Relaxed structures from a DFT study of the solute Cd on the (111) surface of Ni (Fm-3m); unreconstructed, with the A step (close-packed, with a square microfacet), on the vicinal (557) surface with terraces 12.0 Å wide, one Cd per 7.3 Å of step

They can include metastable forms, forms that only their symmetry keeps from distorting, and reference structures, such as a clean host or a free molecule. Many lattices were held, and may come from another functional.

A slab (1 Cd and 83 Ni atoms, net moment 54.4 μB), relaxed in PBEsol with the first 42 atoms held:
84
Lattice="7.3442 0 0 3.6721 12.179 0 0 0 23.4" pbc="T T F"
Ni 3.06 8.304 5.503
Ni 5.508 8.304 5.503
Ni 7.956 8.304 5.503
Ni 4.284 10.395 5.851
Ni 6.732 10.395 5.851
Ni 9.18 10.395 5.851
Ni 1.836 0.308 6.199
Ni 4.284 0.308 6.199
Ni 6.732 0.308 6.199
Ni 3.06 2.399 6.546
Ni 5.508 2.399 6.546
Ni 7.956 2.399 6.546
Ni 1.836 4.49 6.894
Ni 4.284 4.49 6.894
Ni 6.732 4.49 6.894
Ni 3.06 6.582 7.242
Ni 5.508 6.582 7.242
Ni 7.956 6.582 7.242
Ni 4.284 8.673 7.59
Ni 6.732 8.673 7.59
Ni 9.18 8.673 7.59
Ni 5.508 10.764 7.938
Ni 7.956 10.764 7.938
Ni 10.404 10.764 7.938
Ni 0.612 0.677 8.286
Ni 3.06 0.677 8.286
Ni 5.508 0.677 8.286
Ni 1.836 2.768 8.634
Ni 4.284 2.768 8.634
Ni 6.732 2.768 8.634
Ni 3.06 4.859 8.982
Ni 5.508 4.859 8.982
Ni 7.956 4.859 8.982
Ni 4.284 6.951 9.33
Ni 6.732 6.951 9.33
Ni 9.18 6.951 9.33
Ni 3.06 9.042 9.678
Ni 5.508 9.042 9.678
Ni 7.956 9.042 9.678
Ni 4.284 11.133 10.026
Ni 6.732 11.133 10.026
Ni 9.18 11.133 10.026
Ni 1.836 1.046 10.362
Ni 4.285 1.046 10.362
Ni 6.732 1.046 10.363
Ni 3.06 3.135 10.712
Ni 5.508 3.137 10.71
Ni 7.957 3.137 10.71
Ni 1.837 5.234 11.074
Ni 4.284 5.234 11.074
Ni 6.732 5.23 11.071
Ni 3.06 7.317 11.424
Ni 5.511 7.315 11.413
Ni 7.954 7.315 11.413
Ni 6.732 9.405 11.749
Ni 4.271 9.407 11.792
Ni 9.194 9.407 11.792
Ni 5.505 11.497 12.104
Ni 7.96 11.497 12.104
Ni 10.404 11.485 12.132
Ni 0.611 1.414 12.431
Ni 3.06 1.41 12.439
Ni 5.509 1.414 12.431
Ni 1.836 3.523 12.778
Ni 4.284 3.523 12.778
Ni 6.732 3.523 12.779
Ni 3.06 5.607 13.2
Ni 5.514 5.606 13.193
Ni 7.95 5.606 13.193
Ni 4.305 7.646 13.47
Ni 9.159 7.646 13.47
Ni 6.732 7.696 13.473
Ni 5.55 9.793 13.816
Ni 7.914 9.793 13.816
Ni 4.312 11.926 14.166
Ni 6.732 11.888 14.168
Ni 9.152 11.926 14.166
Ni 1.839 1.791 14.501
Ni 4.281 1.791 14.501
Ni 6.732 1.784 14.493
Cd 3.06 9.673 14.521
Ni 3.06 3.822 14.787
Ni 5.509 3.822 14.787
Ni 7.955 3.822 14.787

A slab (1 Cd and 83 Ni atoms, net moment 54.4 μB), relaxed in PBEsol with the first 42 atoms held:
84
Lattice="7.3442 0 0 3.6721 12.179 0 0 0 23.4" pbc="T T F"
Ni 3.06 8.304 5.503
Ni 5.508 8.304 5.503
Ni 7.956 8.304 5.503
Ni 4.284 10.395 5.851
Ni 6.732 10.395 5.851
Ni 9.18 10.395 5.851
Ni 1.836 0.308 6.199
Ni 4.284 0.308 6.199
Ni 6.732 0.308 6.199
Ni 3.06 2.399 6.546
Ni 5.508 2.399 6.546
Ni 7.956 2.399 6.546
Ni 1.836 4.49 6.894
Ni 4.284 4.49 6.894
Ni 6.732 4.49 6.894
Ni 3.06 6.582 7.242
Ni 5.508 6.582 7.242
Ni 7.956 6.582 7.242
Ni 4.284 8.673 7.59
Ni 6.732 8.673 7.59
Ni 9.18 8.673 7.59
Ni 5.508 10.764 7.938
Ni 7.956 10.764 7.938
Ni 10.404 10.764 7.938
Ni 0.612 0.677 8.286
Ni 3.06 0.677 8.286
Ni 5.508 0.677 8.286
Ni 1.836 2.768 8.634
Ni 4.284 2.768 8.634
Ni 6.732 2.768 8.634
Ni 3.06 4.859 8.982
Ni 5.508 4.859 8.982
Ni 7.956 4.859 8.982
Ni 4.284 6.951 9.33
Ni 6.732 6.951 9.33
Ni 9.18 6.951 9.33
Ni 3.06 9.042 9.678
Ni 5.508 9.042 9.678
Ni 7.956 9.042 9.678
Ni 4.284 11.133 10.026
Ni 6.732 11.133 10.026
Ni 9.18 11.133 10.026
Ni 1.835 1.051 10.365
Ni 4.284 1.05 10.359
Ni 6.733 1.051 10.365
Ni 3.057 3.143 10.725
Ni 5.511 3.143 10.725
Ni 7.956 3.145 10.732
Ni 1.828 5.231 11.098
Ni 4.284 5.231 11.07
Ni 6.74 5.231 11.098
Ni 3.057 7.316 11.418
Ni 5.512 7.316 11.418
Ni 7.956 7.308 11.449
Ni 6.733 9.427 11.745
Ni 9.179 9.427 11.745
Ni 4.284 9.416 11.763
Ni 5.507 11.511 12.103
Ni 7.956 11.51 12.098
Ni 10.405 11.511 12.103
Ni 3.067 1.411 12.433
Ni 5.502 1.411 12.433
Ni 0.612 1.411 12.451
Ni 1.83 3.504 12.823
Ni 4.284 3.531 12.797
Ni 6.738 3.504 12.823
Ni 3.104 5.634 13.189
Ni 5.464 5.634 13.189
Ni 4.284 7.724 13.484
Ni 6.676 7.805 13.473
Ni 9.237 7.805 13.473
Ni 3.068 9.814 13.827
Ni 5.501 9.814 13.827
Ni 7.956 9.796 13.815
Cd 7.956 5.673 13.862
Ni 4.284 11.849 14.169
Ni 6.746 11.849 14.164
Ni 9.166 11.849 14.164
Ni 1.878 1.672 14.498
Ni 6.69 1.672 14.498
Ni 4.284 1.755 14.499
Ni 3.037 3.783 14.805
Ni 5.531 3.783 14.805
Ni 7.956 3.493 14.986

A slab (1 Cd and 83 Ni atoms, net moment 54.5 μB), relaxed in PBEsol with the first 42 atoms held:
84
Lattice="7.3442 0 0 3.6721 12.179 0 0 0 23.4" pbc="T T F"
Ni 3.06 8.304 5.503
Ni 5.508 8.304 5.503
Ni 7.956 8.304 5.503
Ni 4.284 10.395 5.851
Ni 6.732 10.395 5.851
Ni 9.18 10.395 5.851
Ni 1.836 0.308 6.199
Ni 4.284 0.308 6.199
Ni 6.732 0.308 6.199
Ni 3.06 2.399 6.546
Ni 5.508 2.399 6.546
Ni 7.956 2.399 6.546
Ni 1.836 4.49 6.894
Ni 4.284 4.49 6.894
Ni 6.732 4.49 6.894
Ni 3.06 6.582 7.242
Ni 5.508 6.582 7.242
Ni 7.956 6.582 7.242
Ni 4.284 8.673 7.59
Ni 6.732 8.673 7.59
Ni 9.18 8.673 7.59
Ni 5.508 10.764 7.938
Ni 7.956 10.764 7.938
Ni 10.404 10.764 7.938
Ni 0.612 0.677 8.286
Ni 3.06 0.677 8.286
Ni 5.508 0.677 8.286
Ni 1.836 2.768 8.634
Ni 4.284 2.768 8.634
Ni 6.732 2.768 8.634
Ni 3.06 4.859 8.982
Ni 5.508 4.859 8.982
Ni 7.956 4.859 8.982
Ni 4.284 6.951 9.33
Ni 6.732 6.951 9.33
Ni 9.18 6.951 9.33
Ni 3.06 9.042 9.678
Ni 5.508 9.042 9.678
Ni 7.956 9.042 9.678
Ni 4.284 11.133 10.026
Ni 6.732 11.133 10.026
Ni 9.18 11.133 10.026
Ni 1.835 1.046 10.365
Ni 4.284 1.046 10.367
Ni 6.733 1.046 10.365
Ni 3.057 3.136 10.708
Ni 5.512 3.136 10.708
Ni 7.956 3.136 10.724
Ni 1.837 5.231 11.078
Ni 4.284 5.236 11.078
Ni 6.731 5.231 11.078
Ni 3.059 7.314 11.426
Ni 5.509 7.314 11.426
Ni 7.956 7.326 11.412
Ni 4.284 9.407 11.767
Ni 6.731 9.411 11.766
Ni 9.181 9.411 11.766
Ni 5.507 11.502 12.106
Ni 7.956 11.503 12.105
Ni 10.405 11.502 12.106
Ni 0.612 1.417 12.449
Ni 3.056 1.417 12.441
Ni 5.512 1.417 12.441
Ni 1.823 3.53 12.81
Ni 4.284 3.518 12.755
Ni 6.746 3.53 12.81
Ni 3.06 5.611 13.212
Ni 5.508 5.611 13.212
Ni 7.956 5.653 13.154
Ni 4.284 7.697 13.486
Ni 6.729 7.706 13.485
Ni 9.183 7.706 13.485
Ni 3.063 9.78 13.826
Ni 5.506 9.78 13.826
Ni 7.956 9.787 13.826
Ni 4.284 11.863 14.168
Ni 6.727 11.852 14.165
Ni 9.185 11.852 14.165
Ni 1.842 1.738 14.5
Ni 4.284 1.722 14.492
Ni 6.726 1.738 14.5
Ni 3.126 3.77 14.779
Ni 5.442 3.77 14.779
Cd 7.956 4.029 15.245

A slab (1 Cd and 84 Ni atoms, net moment 55.1 μB), relaxed in PBEsol with the first 42 atoms held:
85
Lattice="7.3442 0 0 3.6721 12.179 0 0 0 23.4" pbc="T T F"
Ni 3.06 8.304 5.503
Ni 5.508 8.304 5.503
Ni 7.956 8.304 5.503
Ni 4.284 10.395 5.851
Ni 6.732 10.395 5.851
Ni 9.18 10.395 5.851
Ni 1.836 0.308 6.199
Ni 4.284 0.308 6.199
Ni 6.732 0.308 6.199
Ni 3.06 2.399 6.546
Ni 5.508 2.399 6.546
Ni 7.956 2.399 6.546
Ni 1.836 4.49 6.894
Ni 4.284 4.49 6.894
Ni 6.732 4.49 6.894
Ni 3.06 6.582 7.242
Ni 5.508 6.582 7.242
Ni 7.956 6.582 7.242
Ni 4.284 8.673 7.59
Ni 6.732 8.673 7.59
Ni 9.18 8.673 7.59
Ni 5.508 10.764 7.938
Ni 7.956 10.764 7.938
Ni 10.404 10.764 7.938
Ni 0.612 0.677 8.286
Ni 3.06 0.677 8.286
Ni 5.508 0.677 8.286
Ni 1.836 2.768 8.634
Ni 4.284 2.768 8.634
Ni 6.732 2.768 8.634
Ni 3.06 4.859 8.982
Ni 5.508 4.859 8.982
Ni 7.956 4.859 8.982
Ni 4.284 6.951 9.33
Ni 6.732 6.951 9.33
Ni 9.18 6.951 9.33
Ni 3.06 9.042 9.678
Ni 5.508 9.042 9.678
Ni 7.956 9.042 9.678
Ni 4.284 11.133 10.026
Ni 6.732 11.133 10.026
Ni 9.18 11.133 10.026
Ni 1.836 1.046 10.367
Ni 4.285 1.046 10.367
Ni 6.732 1.046 10.367
Ni 3.06 3.134 10.71
Ni 5.508 3.136 10.717
Ni 7.956 3.136 10.717
Ni 1.838 5.232 11.076
Ni 4.282 5.232 11.076
Ni 6.732 5.232 11.077
Ni 3.06 7.313 11.437
Ni 5.508 7.317 11.423
Ni 7.956 7.317 11.423
Ni 4.285 9.406 11.771
Ni 6.732 9.414 11.76
Ni 9.18 9.406 11.771
Ni 5.507 11.502 12.108
Ni 7.957 11.502 12.108
Ni 10.404 11.501 12.106
Ni 0.612 1.413 12.447
Ni 3.06 1.414 12.445
Ni 5.509 1.413 12.447
Ni 1.837 3.521 12.788
Ni 4.283 3.521 12.788
Ni 6.732 3.518 12.789
Ni 3.06 5.615 13.213
Ni 5.485 5.614 13.185
Ni 7.98 5.614 13.185
Ni 4.284 7.703 13.505
Ni 6.732 7.727 13.491
Ni 9.18 7.703 13.505
Ni 3.06 9.788 13.828
Ni 5.507 9.793 13.831
Ni 7.957 9.793 13.831
Ni 4.284 11.871 14.169
Ni 6.732 11.87 14.168
Ni 9.18 11.871 14.169
Ni 1.837 1.757 14.505
Ni 4.283 1.757 14.505
Ni 6.732 1.755 14.51
Ni 3.06 3.798 14.798
Ni 5.501 3.789 14.815
Ni 7.963 3.789 14.815
Cd 6.732 6.062 15.469

A slab (1 Cd and 84 Ni atoms, net moment 55.5 μB), relaxed in PBEsol with the first 42 atoms held:
85
Lattice="7.3442 0 0 3.6721 12.179 0 0 0 23.4" pbc="T T F"
Ni 3.06 8.304 5.503
Ni 5.508 8.304 5.503
Ni 7.956 8.304 5.503
Ni 4.284 10.395 5.851
Ni 6.732 10.395 5.851
Ni 9.18 10.395 5.851
Ni 1.836 0.308 6.199
Ni 4.284 0.308 6.199
Ni 6.732 0.308 6.199
Ni 3.06 2.399 6.546
Ni 5.508 2.399 6.546
Ni 7.956 2.399 6.546
Ni 1.836 4.49 6.894
Ni 4.284 4.49 6.894
Ni 6.732 4.49 6.894
Ni 3.06 6.582 7.242
Ni 5.508 6.582 7.242
Ni 7.956 6.582 7.242
Ni 4.284 8.673 7.59
Ni 6.732 8.673 7.59
Ni 9.18 8.673 7.59
Ni 5.508 10.764 7.938
Ni 7.956 10.764 7.938
Ni 10.404 10.764 7.938
Ni 0.612 0.677 8.286
Ni 3.06 0.677 8.286
Ni 5.508 0.677 8.286
Ni 1.836 2.768 8.634
Ni 4.284 2.768 8.634
Ni 6.732 2.768 8.634
Ni 3.06 4.859 8.982
Ni 5.508 4.859 8.982
Ni 7.956 4.859 8.982
Ni 4.284 6.951 9.33
Ni 6.732 6.951 9.33
Ni 9.18 6.951 9.33
Ni 3.06 9.042 9.678
Ni 5.508 9.042 9.678
Ni 7.956 9.042 9.678
Ni 4.284 11.133 10.026
Ni 6.732 11.133 10.026
Ni 9.18 11.133 10.026
Ni 1.837 1.049 10.364
Ni 4.284 1.045 10.368
Ni 6.731 1.049 10.364
Ni 3.06 3.136 10.715
Ni 5.508 3.136 10.715
Ni 7.956 3.137 10.713
Ni 1.837 5.234 11.081
Ni 4.284 5.235 11.081
Ni 6.732 5.234 11.081
Ni 3.062 7.316 11.432
Ni 5.506 7.316 11.432
Ni 7.956 7.314 11.43
Ni 4.284 9.41 11.762
Ni 6.732 9.409 11.77
Ni 9.18 9.409 11.77
Ni 5.508 11.502 12.103
Ni 7.956 11.5 12.117
Ni 10.404 11.502 12.103
Ni 0.612 1.41 12.443
Ni 3.059 1.407 12.448
Ni 5.51 1.407 12.448
Ni 1.837 3.522 12.784
Ni 4.284 3.523 12.783
Ni 6.732 3.522 12.784
Ni 3.06 5.616 13.211
Ni 5.508 5.616 13.211
Ni 7.956 5.614 13.211
Ni 4.284 7.696 13.502
Ni 6.736 7.692 13.491
Ni 9.177 7.692 13.491
Ni 3.039 9.774 13.821
Ni 5.529 9.774 13.821
Ni 7.956 9.782 13.832
Ni 4.284 11.893 14.168
Ni 6.732 11.869 14.183
Ni 9.18 11.869 14.183
Ni 1.839 1.767 14.506
Ni 4.284 1.76 14.505
Ni 6.729 1.767 14.506
Ni 3.061 3.8 14.788
Ni 5.507 3.8 14.788
Ni 7.956 3.799 14.788
Cd 4.284 10.125 16.058

A slab (1 Cd and 84 Ni atoms, net moment 55.4 μB), relaxed in PBEsol with the first 42 atoms held:
85
Lattice="7.3442 0 0 3.6721 12.179 0 0 0 23.4" pbc="T T F"
Ni 3.06 8.304 5.503
Ni 5.508 8.304 5.503
Ni 7.956 8.304 5.503
Ni 4.284 10.395 5.851
Ni 6.732 10.395 5.851
Ni 9.18 10.395 5.851
Ni 1.836 0.308 6.199
Ni 4.284 0.308 6.199
Ni 6.732 0.308 6.199
Ni 3.06 2.399 6.546
Ni 5.508 2.399 6.546
Ni 7.956 2.399 6.546
Ni 1.836 4.49 6.894
Ni 4.284 4.49 6.894
Ni 6.732 4.49 6.894
Ni 3.06 6.582 7.242
Ni 5.508 6.582 7.242
Ni 7.956 6.582 7.242
Ni 4.284 8.673 7.59
Ni 6.732 8.673 7.59
Ni 9.18 8.673 7.59
Ni 5.508 10.764 7.938
Ni 7.956 10.764 7.938
Ni 10.404 10.764 7.938
Ni 0.612 0.677 8.286
Ni 3.06 0.677 8.286
Ni 5.508 0.677 8.286
Ni 1.836 2.768 8.634
Ni 4.284 2.768 8.634
Ni 6.732 2.768 8.634
Ni 3.06 4.859 8.982
Ni 5.508 4.859 8.982
Ni 7.956 4.859 8.982
Ni 4.284 6.951 9.33
Ni 6.732 6.951 9.33
Ni 9.18 6.951 9.33
Ni 3.06 9.042 9.678
Ni 5.508 9.042 9.678
Ni 7.956 9.042 9.678
Ni 4.284 11.133 10.026
Ni 6.732 11.133 10.026
Ni 9.18 11.133 10.026
Ni 1.836 1.046 10.366
Ni 4.285 1.048 10.365
Ni 6.732 1.048 10.365
Ni 3.06 3.137 10.713
Ni 5.508 3.134 10.715
Ni 7.956 3.137 10.713
Ni 1.836 5.237 11.083
Ni 4.285 5.234 11.081
Ni 6.732 5.234 11.081
Ni 3.061 7.316 11.429
Ni 5.508 7.316 11.44
Ni 7.955 7.316 11.429
Ni 4.283 9.406 11.77
Ni 6.733 9.406 11.77
Ni 9.18 9.41 11.754
Ni 5.508 11.499 12.109
Ni 7.958 11.501 12.107
Ni 10.403 11.501 12.107
Ni 0.612 1.411 12.443
Ni 3.06 1.411 12.443
Ni 5.508 1.405 12.448
Ni 1.836 3.522 12.782
Ni 4.285 3.521 12.783
Ni 6.732 3.521 12.783
Ni 3.063 5.61 13.212
Ni 5.508 5.614 13.213
Ni 7.953 5.61 13.212
Ni 4.286 7.697 13.505
Ni 6.731 7.697 13.505
Ni 9.18 7.678 13.479
Ni 3.082 9.801 13.822
Ni 5.508 9.789 13.832
Ni 7.935 9.801 13.822
Ni 4.286 11.878 14.171
Ni 6.73 11.878 14.171
Ni 9.18 11.871 14.182
Ni 1.836 1.762 14.503
Ni 4.283 1.76 14.504
Ni 6.733 1.76 14.504
Ni 3.06 3.795 14.787
Ni 5.508 3.795 14.787
Ni 7.956 3.795 14.787
Cd 9.18 8.752 15.83
